Relaxed structures: K(110) on TaN-ended TaN(11−21) (ε-TaN structure)

The metal film is strained to fit the substrate, and the learned potential PET-MAD placed it. DFT then relaxed the substrate's upper half and the film's two nearest planes, with the rest of the film rigid.

The strained film alone (28 K atoms), relaxed in r2SCAN+rVV10:
28
Lattice="-11.8929 0 0 -4.2553 -11.7721 0 0 0 33.7488" pbc="T T F"
K -9.162 -10.598 16.795
K -13.705 -8.999 16.837
K -10.693 -5.507 16.927
K -3.411 -3.964 16.86
K -7.886 -2.214 16.947
K -6.324 -7.38 16.997
K -0.559 -0.682 17.021
K -10.283 -8.307 20.613
K -2.866 -6.612 20.643
K -4.45 -1.528 20.598
K -13.237 -11.644 20.686
K -5.792 -9.962 20.738
K -7.356 -4.916 20.715
K -11.861 -3.278 20.745
K -9.584 -10.87 24.398
K -14.073 -9.188 24.398
K -6.669 -7.506 24.398
K -11.158 -5.825 24.398
K -3.754 -4.143 24.398
K -8.243 -2.461 24.398
K -0.84 -0.78 24.398
K -13.286 -11.711 28.147
K -5.882 -10.029 28.147
K -10.371 -8.347 28.147
K -2.967 -6.666 28.147
K -7.456 -4.984 28.147
K -11.945 -3.302 28.147
K -4.542 -1.62 28.147

The substrate's slab alone (60 N and 60 Ta atoms), relaxed in r2SCAN+rVV10:
120
Lattice="-11.8929 0 0 -4.2553 -11.7721 0 0 0 33.7488" pbc="T T F"
N -11.931 -9.037 5.5
N -5.984 -9.037 5.5
N -12.776 -3.151 5.5
N -6.83 -3.151 5.5
N -14.887 -10.092 6.33
N -8.941 -10.092 6.33
Ta -11.97 -7.31 6.257
Ta -6.024 -7.31 6.257
N -9.786 -4.206 6.33
N -3.84 -4.206 6.33
Ta -6.869 -1.423 6.257
Ta -0.923 -1.423 6.257
N -12.48 -11.71 6.574
N -6.533 -11.71 6.574
N -13.325 -5.824 6.574
N -7.379 -5.824 6.574
Ta -10.94 -10.115 6.729
Ta -4.994 -10.115 6.729
Ta -11.786 -4.229 6.729
Ta -5.839 -4.229 6.729
Ta -9.409 -6.07 6.825
Ta -3.463 -6.07 6.825
Ta -10.255 -0.184 6.825
Ta -4.309 -0.184 6.825
Ta -13.908 -9.12 7.735
Ta -7.962 -9.12 7.735
Ta -8.807 -3.234 7.735
Ta -2.861 -3.234 7.735
N -11.09 -5.962 8.11
N -5.143 -5.962 8.11
N -5.989 -0.076 8.11
N -0.042 -0.076 8.11
N -12.131 -9.804 8.535
N -6.184 -9.804 8.535
N -8.818 -7.451 8.486
N -2.871 -7.451 8.486
N -12.976 -3.918 8.535
N -7.03 -3.918 8.535
N -9.663 -1.565 8.486
N -3.717 -1.565 8.486
Ta -10.88 -7.989 8.735
Ta -4.934 -7.989 8.735
Ta -13.145 -6.026 8.731
Ta -7.198 -6.026 8.731
Ta -11.726 -2.103 8.735
Ta -5.779 -2.103 8.735
Ta -8.044 -0.14 8.731
Ta -2.097 -0.14 8.731
Ta -15.303 -10.796 9.685
Ta -9.356 -10.796 9.685
Ta -10.202 -4.91 9.685
Ta -4.255 -4.91 9.685
N -12.512 -7.57 10.104
N -6.565 -7.57 10.104
N -7.411 -1.684 10.104
N -1.464 -1.684 10.104
N -13.534 -11.423 10.457
N -7.588 -11.423 10.457
N -10.218 -9.15 10.47
N -4.271 -9.15 10.47
N -8.433 -5.537 10.457
N -2.487 -5.537 10.457
N -11.063 -3.264 10.47
N -5.117 -3.264 10.47
Ta -12.332 -9.642 10.664
Ta -6.386 -9.642 10.664
Ta -14.572 -7.692 10.657
Ta -8.625 -7.692 10.657
Ta -13.177 -3.756 10.664
Ta -7.231 -3.756 10.664
Ta -9.471 -1.806 10.657
Ta -3.524 -1.806 10.657
Ta -11.622 -6.559 11.635
Ta -5.675 -6.559 11.635
Ta -6.521 -0.672 11.635
Ta -0.574 -0.672 11.635
N -13.89 -9.176 12.105
N -7.943 -9.176 12.105
N -8.789 -3.29 12.105
N -2.843 -3.29 12.105
N -11.659 -10.76 12.362
N -5.712 -10.76 12.362
N -9.828 -7.191 12.363
N -3.882 -7.191 12.363
N -12.504 -4.874 12.362
N -6.558 -4.874 12.362
N -10.674 -1.305 12.363
N -4.728 -1.305 12.363
Ta -13.754 -11.27 12.615
Ta -7.808 -11.27 12.615
Ta -10.043 -9.338 12.614
Ta -4.096 -9.338 12.614
Ta -8.653 -5.384 12.615
Ta -2.707 -5.384 12.615
Ta -10.888 -3.452 12.614
Ta -4.942 -3.453 12.614
Ta -12.966 -8.113 13.612
Ta -7.02 -8.113 13.612
Ta -7.865 -2.227 13.612
Ta -1.919 -2.227 13.612
N -15.383 -10.893 13.938
N -9.436 -10.893 13.938
N -10.282 -5.007 13.938
N -4.336 -5.007 13.938
Ta -11.459 -11.004 14.376
Ta -5.512 -11.004 14.376
N -11.211 -8.83 14.389
N -5.265 -8.83 14.389
Ta -10.103 -7.019 14.376
Ta -4.157 -7.019 14.376
N -13.934 -6.478 14.386
N -7.988 -6.478 14.386
Ta -12.304 -5.117 14.376
Ta -6.358 -5.117 14.376
N -12.057 -2.944 14.389
N -6.111 -2.944 14.389
Ta -10.949 -1.133 14.376
Ta -5.002 -1.133 14.376
N -8.833 -0.592 14.386
N -2.887 -0.592 14.386

The strained film alone (28 K atoms), relaxed in r2SCAN+rVV10:
28
Lattice="-11.8929 0 0 -4.2553 -11.7721 0 0 0 33.7488" pbc="T T F"
K -9.531 -11.115 16.176
K -14.02 -9.434 16.176
K -6.616 -7.752 16.176
K -11.105 -6.07 16.176
K -3.702 -4.388 16.176
K -8.191 -2.707 16.176
K -0.787 -1.025 16.176
K -5.828 -10.267 20.01
K -10.318 -8.585 20.01
K -2.914 -6.904 20.01
K -7.403 -5.222 20.01
K -11.892 -3.54 20.01
K -4.488 -1.859 20.01
K -8.977 -0.177 20.01
K -9.532 -11.11 23.708
K -14.021 -9.429 23.708
K -6.617 -7.747 23.708
K -11.106 -6.065 23.708
K -3.702 -4.383 23.708
K -8.191 -2.702 23.708
K -0.787 -1.02 23.708
K -5.83 -10.269 27.457
K -10.319 -8.588 27.457
K -2.915 -6.906 27.457
K -7.404 -5.224 27.457
K -11.893 -3.543 27.457
K -4.489 -1.861 27.457
K -8.978 -0.179 27.457
